Relaxed structures from a DFT study of S substituting for Mo at the coincidence interface of tetragonal MoSi2(110) with β-Si3N4(0001)

They can include metastable forms and reference structures, such as a clean host or a free molecule. Learned potentials proposed many of the starting structures, and made any amorphous part.

A periodic cell (Mo17N32SSi60), relaxed in r2SCAN with the first 23 atoms held:
110
Lattice="6.7653 3.9183 0 -6.7868 3.9183 0 -1.0811 -1.0037 25.6823" pbc="T T T"
Si 0.941 5.972 0.062
Si -1.413 4.756 0.24
Mo -3.772 3.502 0.374
Si 0.759 0.897 0.512
Mo 5.305 3.437 0.501
Si 3.086 4.744 0.546
Mo 0.748 3.453 0.586
N -0.237 2.461 22.421
N 4.633 2.502 22.407
N -4.623 2.764 22.398
Si 1.504 2.248 22.485
Si 3.913 4.116 22.478
Si 1.093 5.274 22.542
N 2.167 3.876 22.606
N -2.298 1.153 23.783
N 2.047 1.276 23.806
Si -4.085 3.576 23.821
Si -1.153 2.476 23.9
N -2.33 3.887 23.904
Si -1.728 5.633 23.895
N 0.05 5.395 23.954
Si -2.576 1.001 25.525
Si 1.743 1.267 25.553
Si -2.628 4.074 2.548
Si -0.367 0.149 2.634
Si -4.868 2.78 2.624
Si 4.162 2.75 2.633
Mo -2.616 1.478 2.711
Mo 1.908 1.452 2.704
Si -0.371 2.758 2.682
Si 1.91 4.071 2.683
Mo -0.361 5.379 2.675
Si 0.804 0.786 4.871
Si -1.474 2.088 4.922
Si 3.047 2.087 4.899
Mo -3.727 3.4 4.911
Mo 0.785 3.391 4.925
Mo 5.3 3.396 4.906
Si -1.472 4.703 4.853
Si 3.052 4.708 4.885
Si 0.77 6.003 4.874
Si -0.331 0.101 7.143
Mo -2.581 1.405 7.147
Mo 1.934 1.428 7.138
Si -4.833 2.725 7.124
Si 4.19 2.725 7.127
Mo -0.341 5.341 7.101
Si -0.321 2.733 7.151
Si -2.601 4.019 7.18
Si 1.921 4.031 7.176
Si 0.833 0.737 9.347
Mo 0.813 3.352 9.343
Si 0.781 5.936 9.297
Si -1.423 2.049 9.386
Si 3.09 2.036 9.411
Mo -3.702 3.347 9.379
Mo 5.332 3.328 9.358
Si -1.413 4.679 9.393
Si 3.039 4.659 9.468
Si -0.264 0.083 11.409
Mo 1.892 1.346 11.539
Mo -2.529 1.362 11.546
Si -2.485 3.942 11.521
Si 2.242 3.819 11.877
Si 4.323 2.393 12.016
S 0.431 5.334 12.133
Si -0.415 2.242 12.327
Si -4.431 2.907 12.334
N 4.699 2.61 13.793
Si 4.05 4.275 13.826
Si 1.574 2.178 13.898
N 2.225 3.877 13.865
N -0.154 2.548 14.001
N -4.701 2.754 14.066
Si 1.15 5.248 14.122
N -2.356 3.935 15.168
Si -1.68 5.565 15.211
N -2.289 1.103 15.339
Si -1.279 2.545 15.306
Si -4.094 3.706 15.337
N 2.003 1.394 15.379
N 0.06 5.295 15.409
N 4.66 2.496 16.691
N 2.17 3.928 16.705
Si 3.942 4.116 16.728
Si 1.459 2.297 16.76
N -0.3 2.49 16.756
N -4.622 2.861 16.775
Si 1.109 5.344 16.812
N -2.357 3.911 18.142
Si -1.649 5.534 18.14
N -2.325 1.03 18.173
N 1.941 1.424 18.188
Si -1.304 2.479 18.175
Si -4.118 3.725 18.186
N 0.113 5.355 18.218
Si 1.453 2.282 19.622
N -0.31 2.456 19.602
N 4.661 2.473 19.581
N -4.629 2.856 19.6
N 2.165 3.903 19.632
Si 3.93 4.089 19.604
Si 1.113 5.328 19.651
N -2.332 1.028 21.024
N 1.962 1.396 21.029
Si -1.295 2.46 21.041
Si -4.11 3.694 21.024
Si -1.643 5.516 21.021
N -2.35 3.89 21.067
N 0.115 5.321 21.076

A periodic cell (Mo17N32SSi60), relaxed in r2SCAN with the first 23 atoms held:
110
Lattice="6.7653 3.9183 0 -6.7868 3.9183 0 -1.0811 -1.0037 25.6823" pbc="T T T"
Si 0.941 5.972 0.062
Si -1.413 4.756 0.24
Mo -3.772 3.502 0.374
Si 0.759 0.897 0.512
Mo 5.305 3.437 0.501
Si 3.086 4.744 0.546
Mo 0.748 3.453 0.586
N -0.237 2.461 22.421
N 4.633 2.502 22.407
N -4.623 2.764 22.398
Si 1.504 2.248 22.485
Si 3.913 4.116 22.478
Si 1.093 5.274 22.542
N 2.167 3.876 22.606
N -2.298 1.153 23.783
N 2.047 1.276 23.806
Si -4.085 3.576 23.821
Si -1.153 2.476 23.9
N -2.33 3.887 23.904
Si -1.728 5.633 23.895
N 0.05 5.395 23.954
Si -2.576 1.001 25.525
Si 1.743 1.267 25.553
Si -2.611 4.055 2.548
Si -0.351 0.128 2.633
Si 4.184 2.731 2.636
Si -4.851 2.76 2.623
Mo 1.925 1.434 2.704
Mo -2.597 1.457 2.713
Si -0.352 2.739 2.685
Si 1.927 4.05 2.685
Mo -0.344 5.36 2.68
Si 0.832 0.75 4.866
Si -1.444 2.053 4.925
Si 3.078 2.053 4.892
Mo -3.696 3.364 4.904
Mo 0.815 3.361 4.93
Mo 5.333 3.361 4.92
Si -1.434 4.671 4.858
Si 3.083 4.676 4.888
Si 0.801 5.967 4.878
Mo 1.979 1.361 7.114
Si -4.793 2.671 7.12
Si 4.245 2.681 7.131
Si -2.556 3.971 7.133
Mo -0.275 5.276 7.138
Si -0.29 0.053 7.183
Mo -2.546 1.375 7.158
Si -0.267 2.676 7.157
Si 1.971 3.973 7.183
Si 3.1 1.976 9.297
Si -1.39 4.609 9.345
Si 0.911 0.69 9.372
Si -1.368 1.994 9.4
Mo -3.655 3.305 9.377
Mo 0.867 3.3 9.374
Mo 5.375 3.279 9.365
Si 0.862 5.927 9.399
Si 3.123 4.57 9.486
Si -2.451 3.938 11.433
Si -0.198 0.047 11.484
Mo -0.272 5.235 11.535
Mo -2.452 1.298 11.582
Si 2.037 4.234 11.894
Si -4.761 2.833 11.965
S 2.165 1.941 12.136
Si 4.67 2.744 12.327
Si -0.674 2.825 12.383
N -4.909 3.012 13.784
N 2.045 4.178 13.878
Si 3.859 4.455 13.929
Si 0.773 5.513 13.852
N -0.211 2.563 14.035
Si 1.5 2.514 14.089
N 4.431 2.786 14.05
N -2.443 4.018 15.13
Si -4.207 3.789 15.187
Si -1.354 2.631 15.339
Si -1.805 5.662 15.3
N -2.42 1.254 15.419
N 1.958 1.519 15.382
N -0.055 5.462 15.364
N -4.703 2.947 16.663
N 2.089 3.994 16.703
Si 1.028 5.427 16.729
Si 1.399 2.365 16.802
N -0.359 2.558 16.774
N 4.564 2.567 16.78
Si 3.856 4.191 16.774
Si -4.167 3.759 18.123
N -2.405 3.954 18.13
N -2.382 1.085 18.211
N 1.887 1.453 18.185
Si -1.356 2.527 18.197
N 0.075 5.405 18.187
Si -1.691 5.58 18.169
Si 1.422 2.299 19.631
N -0.339 2.484 19.608
N 4.636 2.498 19.614
N -4.655 2.878 19.556
N 2.137 3.918 19.63
Si 3.9 4.111 19.626
Si 1.086 5.35 19.619
N -2.348 1.043 21.037
N 1.944 1.399 21.023
Si -4.126 3.696 21.003
Si -1.649 5.522 21.027
Si -1.309 2.473 21.052
N -2.365 3.898 21.064
N 0.109 5.331 21.067

A periodic cell (Mo17N32SSi60), relaxed in r2SCAN with the first 23 atoms held:
110
Lattice="6.7653 3.9183 0 -6.7868 3.9183 0 -1.0811 -1.0037 25.6823" pbc="T T T"
Si 0.941 5.972 0.062
Si -1.413 4.756 0.24
Mo -3.772 3.502 0.374
Si 0.759 0.897 0.512
Mo 5.305 3.437 0.501
Si 3.086 4.744 0.546
Mo 0.748 3.453 0.586
N -0.237 2.461 22.421
N 4.633 2.502 22.407
N -4.623 2.764 22.398
Si 1.504 2.248 22.485
Si 3.913 4.116 22.478
Si 1.093 5.274 22.542
N 2.167 3.876 22.606
N -2.298 1.153 23.783
N 2.047 1.276 23.806
Si -4.085 3.576 23.821
Si -1.153 2.476 23.9
N -2.33 3.887 23.904
Si -1.728 5.633 23.895
N 0.05 5.395 23.954
Si -2.576 1.001 25.525
Si 1.743 1.267 25.553
Si -2.609 4.091 2.54
Si -0.349 0.165 2.627
Si -4.85 2.797 2.621
Si 4.182 2.765 2.631
Mo -2.593 1.496 2.699
Mo 1.928 1.472 2.694
Si -0.353 2.778 2.681
Si 1.926 4.088 2.675
Mo -0.34 5.396 2.671
Si 0.838 0.816 4.864
Si -1.444 2.12 4.901
Si 3.078 2.115 4.881
Mo -3.697 3.431 4.889
Mo 0.817 3.425 4.918
Mo 5.334 3.425 4.897
Si -1.437 4.738 4.853
Si 3.085 4.74 4.871
Si 0.801 6.035 4.868
Si -0.281 0.151 7.129
Mo -2.543 1.461 7.115
Mo 1.985 1.453 7.118
Si -4.796 2.771 7.119
Si -0.263 2.776 7.141
Si 4.229 2.762 7.102
Si -2.554 4.059 7.14
Mo -0.289 5.386 7.12
Si 1.949 4.068 7.152
Si -1.346 2.064 9.325
Mo 5.393 3.409 9.277
Si 3.154 4.675 9.336
Si 0.9 0.796 9.356
Si 3.14 2.131 9.386
Mo -3.633 3.402 9.361
Mo 0.866 3.42 9.368
Si -1.374 4.708 9.361
Si 0.851 6.033 9.411
Si -0.329 0.155 11.428
Mo 1.934 1.506 11.514
S -3.262 2.026 11.474
Si -2.601 4.398 11.48
Mo -0.26 5.366 11.563
Si 1.732 3.913 11.915
Si -0.426 2.747 12.134
Si -5.04 3.103 12.3
Si 4.492 2.653 12.396
N 1.967 3.948 13.832
Si 1.373 2.141 13.868
N -0.38 2.394 13.892
Si 0.745 5.312 13.913
N -4.923 2.753 13.993
Si 3.728 4.085 14.038
N 4.338 2.501 14.14
N -2.511 3.844 15.199
N 1.835 1.352 15.342
Si -1.416 2.471 15.269
Si -4.261 3.651 15.291
N -2.475 1.071 15.369
N -0.101 5.261 15.416
Si -1.84 5.452 15.385
Si 1.341 2.244 16.742
N -0.418 2.431 16.717
N -4.742 2.818 16.75
N 2.059 3.869 16.704
N 4.535 2.441 16.817
Si 3.82 4.059 16.788
Si 0.998 5.293 16.771
N -2.405 1 18.191
N 1.852 1.378 18.167
Si -1.381 2.445 18.168
Si -4.2 3.682 18.159
N -2.434 3.871 18.158
N 0.049 5.302 18.227
Si -1.714 5.489 18.213
Si 1.406 2.25 19.608
N -0.356 2.432 19.583
N 4.623 2.45 19.631
N -4.676 2.828 19.595
N 2.126 3.869 19.636
Si 3.887 4.062 19.631
Si 1.074 5.295 19.643
N -2.352 1.021 21.026
N 1.935 1.381 21.021
Si -1.31 2.451 21.041
Si -4.132 3.68 21.009
Si -1.655 5.495 21.046
N -2.369 3.875 21.073
N 0.1 5.3 21.087

A periodic cell (Mo17N32SSi60), relaxed in r2SCAN with the first 23 atoms held:
110
Lattice="6.7653 3.9183 0 -6.7868 3.9183 0 -1.0811 -1.0037 25.6823" pbc="T T T"
Si 0.941 5.972 0.062
Si -1.413 4.756 0.24
Mo -3.772 3.502 0.374
Si 0.759 0.897 0.512
Mo 5.305 3.437 0.501
Si 3.086 4.744 0.546
Mo 0.748 3.453 0.586
N -0.237 2.461 22.421
N 4.633 2.502 22.407
N -4.623 2.764 22.398
Si 1.504 2.248 22.485
Si 3.913 4.116 22.478
Si 1.093 5.274 22.542
N 2.167 3.876 22.606
N -2.298 1.153 23.783
N 2.047 1.276 23.806
Si -4.085 3.576 23.821
Si -1.153 2.476 23.9
N -2.33 3.887 23.904
Si -1.728 5.633 23.895
N 0.05 5.395 23.954
Si -2.576 1.001 25.525
Si 1.743 1.267 25.553
Si -2.598 4.095 2.536
Si -0.339 0.17 2.624
Si -4.841 2.8 2.615
Si 4.191 2.77 2.63
Mo -2.582 1.501 2.693
Mo 1.94 1.478 2.685
Si -0.341 2.782 2.685
Si 1.936 4.092 2.675
Mo -0.329 5.401 2.66
Si 0.856 0.824 4.863
Si -1.419 2.13 4.895
Si 3.097 2.124 4.871
Mo -3.678 3.441 4.876
Mo 0.835 3.433 4.91
Mo 5.355 3.429 4.883
Si -1.418 4.745 4.853
Si 3.099 4.746 4.875
Si 0.821 6.04 4.857
Si -0.255 0.166 7.111
Mo -2.516 1.467 7.087
Mo 2.01 1.469 7.105
Si -4.778 2.766 7.095
Si 4.246 2.769 7.09
Si -2.521 4.072 7.12
Mo -0.26 5.385 7.104
Si -0.246 2.781 7.173
Si 1.978 4.071 7.173
Mo 5.429 3.419 9.23
Si 0.942 0.798 9.324
Mo -3.607 3.417 9.275
Si 3.191 4.737 9.32
Si -1.4 2.081 9.428
Si 3.183 2.143 9.439
Mo 0.899 3.42 9.412
Si -1.354 4.757 9.357
Si 0.927 6.032 9.438
Si -0.349 0.17 11.359
Si -2.494 3.968 11.405
Mo 1.965 1.394 11.533
Mo -0.236 5.398 11.567
Si 1.73 3.846 11.928
Si -0.501 2.68 12.098
S 3.891 4.732 12.176
Si -5.194 3.07 12.358
Si -2.5 6.161 12.359
Si 1.299 2.057 13.864
N -0.452 2.306 13.866
N 1.834 3.829 13.919
Si 0.7 5.244 13.92
N -4.897 2.655 14.006
N 4.306 2.554 14.091
Si 3.556 4.088 14.158
N -2.539 3.849 15.178
N 1.783 1.296 15.346
Si -1.463 2.448 15.259
Si -4.282 3.614 15.297
N -2.556 1.069 15.432
N -0.149 5.271 15.422
Si -1.886 5.477 15.359
Si 1.303 2.215 16.738
N -0.455 2.411 16.706
N 2.017 3.845 16.723
N 4.494 2.435 16.814
N -4.765 2.791 16.76
Si 3.776 4.052 16.838
Si 0.958 5.279 16.775
N -2.426 0.993 18.219
N 1.824 1.362 18.167
Si -1.404 2.437 18.169
Si -4.225 3.667 18.161
N -2.46 3.861 18.153
N 0.02 5.294 18.234
Si -1.742 5.478 18.209
Si 1.391 2.242 19.607
N -0.37 2.429 19.579
N 4.604 2.44 19.632
N -4.693 2.819 19.6
N 2.11 3.861 19.641
Si 3.871 4.053 19.649
Si 1.057 5.288 19.645
N -2.356 1.019 21.032
N 1.927 1.377 21.02
Si -1.316 2.45 21.043
Si -4.14 3.677 21.008
Si -1.663 5.49 21.047
N -2.377 3.871 21.072
N 0.091 5.296 21.091

A slab (Mo17N32SSi60), relaxed in r2SCAN with the first 23 atoms held:
110
Lattice="6.7653 3.9183 0 -6.7868 3.9183 0 0 0 36.77" pbc="T T F"
N -0.237 2.461 15.292
N -4.623 2.764 15.269
Si 3.913 4.116 15.349
N -2.154 6.42 15.278
Si 1.504 2.248 15.356
Si 1.093 5.274 15.412
N 2.167 3.876 15.477
N 2.047 1.276 16.677
Si -4.085 3.576 16.692
N 4.467 5.071 16.654
Si -1.153 2.476 16.771
N -2.33 3.887 16.775
N 0.05 5.395 16.824
Si -1.728 5.633 16.766
Si 1.743 1.267 18.424
Si 4.189 4.919 18.395
Si -0.14 4.968 18.615
Si -2.494 3.752 18.793
Mo 1.912 6.416 18.927
Mo -0.333 2.449 19.139
Si 2.005 3.74 19.099
Si 6.443 3.812 19.066
Mo -2.563 6.351 19.054
N 2.169 3.866 6.499
N -0.301 2.463 6.699
N -4.592 2.794 6.7
N -2.16 6.348 6.703
Si 1.282 2.416 6.936
Si 3.869 3.821 6.936
Si 1.354 5.358 6.942
Si -1.312 2.446 8.045
Si -4.104 3.681 8.044
Si -1.638 5.479 8.048
N 1.976 1.416 8.137
N -2.352 3.869 8.073
N 4.381 4.924 8.138
N 0.143 5.256 8.146
N 2.169 3.867 9.544
Si 1.424 2.24 9.604
N -0.336 2.396 9.563
N -4.633 2.861 9.564
Si 3.951 4.034 9.604
Si 1.13 5.324 9.615
N -2.081 6.352 9.566
N 1.94 1.386 11.025
Si -1.308 2.441 11.002
Si -4.111 3.687 10.998
N -2.352 3.87 11.018
N 4.431 4.91 11.022
N 0.135 5.306 11.041
Si -1.632 5.486 11.004
N -0.31 2.424 12.444
N -4.625 2.834 12.44
N -2.109 6.363 12.444
Si 1.453 2.251 12.467
N 2.172 3.87 12.489
Si 3.936 4.058 12.466
Si 1.123 5.301 12.49
N 1.958 1.383 13.893
Si -1.289 2.448 13.892
Si -4.109 3.679 13.872
N -2.347 3.876 13.938
N 4.435 4.931 13.885
N 0.124 5.307 13.933
Si -1.637 5.502 13.889
Si -3.726 3.095 21.121
Si 3.069 1.778 21.208
Si 5.297 3.091 21.206
Si 0.8 5.724 21.197
Mo 0.807 0.476 21.289
Si -1.465 1.789 21.254
Si 0.805 3.095 21.255
Mo -1.459 4.4 21.269
Mo 3.049 4.416 21.297
Si -2.579 3.758 23.446
Si 1.934 1.135 23.492
Mo -0.326 2.442 23.538
Mo 4.191 2.442 23.518
Si 1.944 3.761 23.475
Si 6.459 3.755 23.465
Si -0.343 5.051 23.468
Si 4.178 5.054 23.51
Mo 1.925 6.369 23.506
Si 3.07 1.805 25.744
Si -3.718 3.087 25.726
Si 5.313 3.102 25.743
Si 0.812 5.71 25.729
Si -1.446 1.791 25.775
Si 0.807 3.096 25.775
Mo -5.967 4.392 25.773
Mo -1.461 4.413 25.763
Mo 3.058 4.408 25.768
Si 1.925 1.137 28.028
Mo -0.322 2.446 28.014
Mo 4.192 2.454 28.012
Si -2.56 3.764 27.982
Si 6.46 3.764 28.03
Si -0.351 5.042 27.981
Mo 1.933 6.352 28.047
Si 1.964 3.765 28.092
Si 4.163 5.037 28.084
Si -3.64 3.088 30.201
Mo -5.958 4.376 30.2
Mo -1.456 4.403 30.159
Si 0.771 5.646 30.202
Si -3.674 5.656 30.23
Si -1.44 6.95 30.23
Si -1.36 1.813 30.286
Si 0.744 3.032 30.288
S 1.798 6.589 31.913

A slab (Mo17N32SSi60), relaxed in r2SCAN with the first 23 atoms held:
110
Lattice="6.7653 3.9183 0 -6.7868 3.9183 0 0 0 36.77" pbc="T T F"
N -0.237 2.461 15.292
N -4.623 2.764 15.269
Si 3.913 4.116 15.349
N -2.154 6.42 15.278
Si 1.504 2.248 15.356
Si 1.093 5.274 15.412
N 2.167 3.876 15.477
N 2.047 1.276 16.677
Si -4.085 3.576 16.692
N 4.467 5.071 16.654
Si -1.153 2.476 16.771
N -2.33 3.887 16.775
N 0.05 5.395 16.824
Si -1.728 5.633 16.766
Si 1.743 1.267 18.424
Si 4.189 4.919 18.395
Si -0.14 4.968 18.615
Si -2.494 3.752 18.793
Mo 1.912 6.416 18.927
Mo -0.333 2.449 19.139
Si 2.005 3.74 19.099
Si 6.443 3.812 19.066
Mo -2.563 6.351 19.054
N 2.17 3.866 6.499
N -0.301 2.463 6.699
N -4.592 2.794 6.7
N -2.159 6.348 6.704
Si 1.283 2.416 6.936
Si 3.869 3.821 6.936
Si 1.354 5.357 6.942
Si -1.312 2.446 8.046
Si -4.104 3.681 8.045
Si -1.638 5.479 8.048
N 1.977 1.416 8.138
N -2.352 3.869 8.073
N 4.381 4.925 8.138
N 0.143 5.256 8.146
N 2.169 3.866 9.544
Si 1.425 2.24 9.604
N -0.336 2.396 9.563
N -4.633 2.862 9.564
Si 3.951 4.034 9.604
Si 1.13 5.324 9.615
N -2.081 6.352 9.566
N 1.941 1.386 11.025
Si -1.308 2.441 11.002
Si -4.11 3.687 10.998
N -2.351 3.87 11.017
N 4.431 4.91 11.022
N 0.136 5.306 11.041
Si -1.631 5.486 11.004
N -0.31 2.424 12.444
N -4.625 2.834 12.44
N -2.109 6.363 12.444
Si 1.454 2.251 12.467
N 2.172 3.87 12.489
Si 3.937 4.058 12.466
Si 1.123 5.301 12.49
N 1.958 1.383 13.893
Si -1.289 2.448 13.892
Si -4.109 3.679 13.872
N -2.347 3.876 13.938
N 4.435 4.931 13.885
N 0.124 5.307 13.933
Si -1.637 5.502 13.889
Si -3.728 3.094 21.123
Si 3.068 1.777 21.204
Si 5.296 3.09 21.205
Si 0.799 5.723 21.201
Mo 0.807 0.471 21.289
Si -1.467 1.788 21.25
Si 0.804 3.095 21.253
Mo -1.461 4.4 21.277
Mo 3.046 4.418 21.297
Si 1.932 1.134 23.486
Mo -0.324 2.437 23.528
Mo 4.186 2.447 23.518
Si -2.577 3.758 23.455
Si 1.941 3.76 23.468
Si 6.458 3.755 23.46
Si -0.346 5.048 23.479
Si 4.176 5.054 23.505
Mo 1.924 6.366 23.529
Si -1.447 1.805 25.742
Si 3.078 1.79 25.734
Si 0.794 3.104 25.748
Si 5.32 3.085 25.729
Mo 0.809 0.491 25.778
Si -3.715 3.095 25.76
Mo -1.455 4.403 25.763
Mo 3.063 4.401 25.777
Si 0.802 5.71 25.768
Si 1.929 1.123 27.999
Mo 4.191 2.437 27.988
Mo -0.33 2.475 28.031
Si 1.957 3.754 28.045
Si 6.461 3.76 27.993
Si 4.181 5.048 28.009
Si -2.56 3.765 28.078
Si -0.366 5.039 28.079
Mo 1.928 6.339 28.061
Mo 0.797 0.475 30.149
Si -1.42 1.661 30.218
Si 0.888 2.872 30.202
Si 5.303 3.083 30.187
Mo 3.12 4.318 30.23
Si -3.669 5.655 30.217
Si -3.719 3.091 30.302
Si 0.828 5.904 30.314
S 1.062 4.344 31.789

A slab (Mo17N32SSi60), relaxed in r2SCAN with the first 23 atoms held:
110
Lattice="6.7653 3.9183 0 -6.7868 3.9183 0 0 0 36.77" pbc="T T F"
N -0.237 2.461 15.292
N -4.623 2.764 15.269
Si 3.913 4.116 15.349
N -2.154 6.42 15.278
Si 1.504 2.248 15.356
Si 1.093 5.274 15.412
N 2.167 3.876 15.477
N 2.047 1.276 16.677
Si -4.085 3.576 16.692
N 4.467 5.071 16.654
Si -1.153 2.476 16.771
N -2.33 3.887 16.775
N 0.05 5.395 16.824
Si -1.728 5.633 16.766
Si 1.743 1.267 18.424
Si 4.189 4.919 18.395
Si -0.14 4.968 18.615
Si -2.494 3.752 18.793
Mo 1.912 6.416 18.927
Mo -0.333 2.449 19.139
Si 2.005 3.74 19.099
Si 6.443 3.812 19.066
Mo -2.563 6.351 19.054
N 2.169 3.866 6.498
N -0.301 2.463 6.699
N -4.592 2.794 6.699
N -2.16 6.348 6.703
Si 1.283 2.416 6.935
Si 3.868 3.821 6.936
Si 1.354 5.357 6.942
Si -1.312 2.446 8.045
Si -4.104 3.682 8.044
Si -1.638 5.479 8.048
N 1.977 1.416 8.137
N -2.352 3.869 8.073
N 4.381 4.925 8.137
N 0.143 5.255 8.146
N 2.169 3.866 9.544
Si 1.424 2.24 9.604
N -0.336 2.396 9.563
N -4.634 2.862 9.563
Si 3.951 4.034 9.604
Si 1.13 5.324 9.615
N -2.08 6.352 9.566
N 1.94 1.386 11.025
Si -1.308 2.441 11.001
Si -4.111 3.687 10.997
N -2.352 3.87 11.017
N 4.431 4.91 11.022
N 0.135 5.306 11.041
Si -1.632 5.486 11.004
N -0.31 2.424 12.444
N -4.625 2.833 12.44
N -2.109 6.363 12.444
Si 1.453 2.251 12.467
N 2.172 3.87 12.489
Si 3.936 4.058 12.466
Si 1.123 5.301 12.49
N 1.958 1.383 13.893
Si -1.289 2.447 13.892
Si -4.109 3.679 13.872
N -2.347 3.876 13.938
N 4.435 4.931 13.885
N 0.124 5.307 13.933
Si -1.637 5.502 13.889
Si -3.727 3.094 21.12
Si 3.068 1.778 21.206
Si 5.296 3.091 21.205
Si 0.799 5.724 21.197
Mo 0.806 0.476 21.291
Si -1.466 1.788 21.254
Si 0.804 3.095 21.255
Mo -1.46 4.399 21.269
Mo 3.048 4.416 21.299
Si -2.578 3.758 23.444
Si 1.933 1.135 23.491
Mo -0.327 2.443 23.541
Mo 4.191 2.439 23.52
Si 1.943 3.76 23.475
Si 6.459 3.756 23.464
Si -0.345 5.05 23.468
Si 4.176 5.054 23.51
Mo 1.924 6.37 23.509
Si 3.07 1.805 25.745
Si -3.716 3.089 25.723
Si 5.31 3.099 25.734
Si 0.809 5.709 25.723
Mo 0.812 0.482 25.773
Si -1.447 1.793 25.775
Si 0.805 3.095 25.78
Mo -1.461 4.41 25.773
Mo 3.06 4.402 25.768
Si 1.923 1.117 28.038
Mo 4.172 2.466 28.03
Si -2.567 3.752 27.997
Si 6.46 3.751 28.008
Si -0.345 5.052 27.988
Mo 1.932 6.363 27.983
Mo -0.303 2.431 28.06
Si 1.966 3.774 28.095
Si 4.162 5.042 28.078
Mo -1.444 4.409 30.148
Si -3.689 3.026 30.215
Mo -5.933 4.305 30.228
Si -3.569 5.523 30.199
Si 0.823 5.716 30.182
Si -1.364 6.921 30.217
Si -1.436 1.793 30.296
Si 0.631 3.182 30.31
S 1.854 2.186 31.786

A slab (Mo17N32SSi60), relaxed in r2SCAN with the first 23 atoms held:
110
Lattice="6.7653 3.9183 0 -6.7868 3.9183 0 0 0 36.77" pbc="T T F"
N -0.237 2.461 15.292
N -4.623 2.764 15.269
Si 3.913 4.116 15.349
N -2.154 6.42 15.278
Si 1.504 2.248 15.356
Si 1.093 5.274 15.412
N 2.167 3.876 15.477
N 2.047 1.276 16.677
Si -4.085 3.576 16.692
N 4.467 5.071 16.654
Si -1.153 2.476 16.771
N -2.33 3.887 16.775
N 0.05 5.395 16.824
Si -1.728 5.633 16.766
Si 1.743 1.267 18.424
Si 4.189 4.919 18.395
Si -0.14 4.968 18.615
Si -2.494 3.752 18.793
Mo 1.912 6.416 18.927
Mo -0.333 2.449 19.139
Si 2.005 3.74 19.099
Si 6.443 3.812 19.066
Mo -2.563 6.351 19.054
S -0.87 5.801 5.438
N 2.133 3.85 6.452
N -0.311 2.36 6.695
N -4.652 2.779 6.718
Si 1.004 5.505 6.715
N -1.962 6.424 6.716
Si 1.276 2.405 6.916
Si 3.794 3.868 6.907
Si -1.307 2.411 8.036
Si -4.125 3.64 8.025
N 2.027 1.434 8.124
N -2.359 3.844 8.05
N 4.358 4.89 8.136
N 0.112 5.256 8.199
Si -1.626 5.417 8.155
Si 1.431 2.232 9.594
N -0.339 2.37 9.553
N -4.629 2.855 9.565
N 2.155 3.858 9.556
Si 3.913 4.034 9.615
Si 1.133 5.324 9.596
N -2.123 6.344 9.574
N 1.939 1.381 11.021
Si -1.307 2.433 10.997
Si -4.113 3.682 10.993
N -2.348 3.866 11.01
N 4.425 4.905 11.021
N 0.135 5.313 11.04
Si -1.63 5.48 11.02
N -0.311 2.419 12.44
N -4.622 2.832 12.44
N -2.113 6.363 12.448
Si 1.453 2.247 12.463
N 2.169 3.869 12.491
Si 3.931 4.057 12.469
Si 1.12 5.302 12.487
N 1.958 1.382 13.892
Si -1.288 2.447 13.891
Si -4.11 3.678 13.871
N -2.346 3.876 13.936
N 4.435 4.931 13.885
N 0.124 5.307 13.933
Si -1.636 5.501 13.893
Si -3.727 3.095 21.123
Si 3.068 1.777 21.207
Si 5.297 3.09 21.205
Si 0.8 5.724 21.202
Mo 0.808 0.472 21.289
Si -1.467 1.789 21.251
Si 0.805 3.096 21.253
Mo -1.461 4.402 21.274
Mo 3.047 4.419 21.295
Si 1.933 1.135 23.491
Mo -0.324 2.437 23.523
Mo 4.187 2.448 23.517
Si -2.577 3.758 23.454
Si 1.943 3.76 23.468
Si 6.459 3.755 23.463
Si -0.344 5.049 23.478
Si 4.178 5.054 23.504
Mo 1.926 6.366 23.525
Si -1.447 1.805 25.745
Si 3.079 1.789 25.74
Si 0.796 3.103 25.744
Si 5.322 3.086 25.738
Mo 0.809 0.491 25.775
Si -3.718 3.096 25.764
Mo -1.457 4.405 25.755
Mo 3.063 4.399 25.776
Si 0.803 5.714 25.765
Si 1.92 1.132 28.019
Mo -0.332 2.462 28.003
Si 1.952 3.758 28.024
Si 6.465 3.765 28.022
Si 4.173 5.043 28.021
Mo -2.582 6.346 28.002
Mo 1.925 6.363 28.05
Si -2.555 3.769 28.066
Si -0.359 5.04 28.058
Mo 0.783 0.538 30.185
Si -1.432 1.766 30.217
Si 3.053 1.821 30.212
Si 0.818 3.068 30.214
Si 5.304 3.123 30.216
Mo 3.089 4.351 30.185
Si -3.778 3.058 30.328
Si 0.866 5.751 30.328
